Relaxed point defects in Ni2Pd4Si5Ga (Pmc21)

Each is one defect in a periodic cell, named by the atoms that it adds and removes. Nearby atoms may have rearranged, and its site needn't be the most stable one. Unless it was free, the lattice is the bulk crystal's, which may come from another functional.

One Ga vacancy (Ga7Ni16Pd32Si40), relaxed in r2SCAN:
95
Lattice="-6.656 0 5.5137 0 0 11.0275 0 18.212 22.0549" pbc="T T T"
Ni 0.001 0.348 2.859
Si -1.664 0.901 4.51
Pd -1.666 3.161 5.529
Si -3.326 1.773 6.632
Si -0.005 1.777 6.626
Si -1.659 4.763 7.318
Ni -4.992 2.493 8.295
Ni -1.672 2.506 8.301
Ni -3.329 0.348 8.373
Si -3.344 3.912 9.233
Si -0.001 3.882 9.228
Si -4.992 0.897 10.029
Si -1.664 0.901 10.024
Ga -1.686 7.04 10.084
Pd -4.992 3.145 11.037
Pd -1.662 3.161 11.043
Pd -3.415 5.504 11.097
Si -3.323 1.777 12.14
Si -0.002 1.773 12.145
Si -1.669 4.763 12.832
Si -4.992 4.72 12.865
Pd -1.691 8.714 13.733
Ni -4.992 2.495 13.821
Ni -1.656 2.506 13.815
Pd -6.653 6.242 13.772
Pd -3.331 6.242 13.772
Pd -0.019 6.226 13.803
Ni -6.652 0.352 13.878
Ni -3.332 0.352 13.878
Si -3.327 3.882 14.742
Si -4.992 0.902 15.55
Ga -1.642 7.04 15.597
Ga -4.992 7.094 15.574
Pd -4.992 9.492 16.488
Pd -1.689 9.467 16.499
Pd -0.021 11.974 16.53
Pd -4.992 3.147 16.575
Pd -6.616 5.474 16.606
Pd -3.368 5.474 16.606
Si -0.005 14.342 17.493
Si -6.637 7.926 17.573
Si -3.347 7.926 17.573
Ga -1.671 11.127 18.347
Si -4.992 4.758 18.413
Ga -4.992 11.111 18.363
Pd -1.637 8.714 19.246
Pd -3.309 6.226 19.317
Pd -4.992 8.707 19.312
Pd -3.329 12.735 19.359
Pd -0.003 12.739 19.356
Si -6.64 3.912 20.26
Si -6.655 10.221 20.316
Si -3.329 10.221 20.316
Si -4.992 13.474 21.134
Si -1.655 13.495 21.132
Pd -4.992 9.456 22.026
Pd -1.639 9.467 22.013
Pd -3.307 11.974 22.044
Pd -6.569 5.504 22.124
Ni -1.658 15.73 22.084
Ni -0.001 17.873 22.154
Si -6.597 7.89 22.961
Si -3.387 7.89 22.961
Si -3.323 14.342 23.007
Ga -4.992 11.146 23.833
Si -1.663 17.327 23.815
Ga -1.657 11.127 23.86
Pd -4.992 8.731 24.741
Pd -4.992 15.068 24.823
Pd -1.666 15.068 24.824
Pd -3.325 12.739 24.87
Si -6.649 10.259 25.807
Si -3.335 10.259 25.807
Si -0.001 16.448 25.928
Si -6.654 16.455 25.923
Si -3.33 16.455 25.923
Si -4.992 13.497 26.644
Si -1.673 13.495 26.645
Pd -6.646 11.977 27.564
Pd -3.338 11.977 27.564
Ni -4.992 15.732 27.599
Ni -1.67 15.73 27.597
Ni -3.327 17.873 27.668
Ni -0.004 17.871 27.666
Si -6.652 14.342 28.528
Si -3.332 14.342 28.528
Si -4.992 17.325 29.328
Si -1.665 17.327 29.329
Pd -4.992 15.064 30.346
Pd -1.662 15.068 30.338
Pd -6.655 12.735 30.387
Si -3.327 16.448 31.441
Ni -4.992 15.719 33.111
Ni -3.324 17.871 33.18
Si -4.992 17.324 34.834
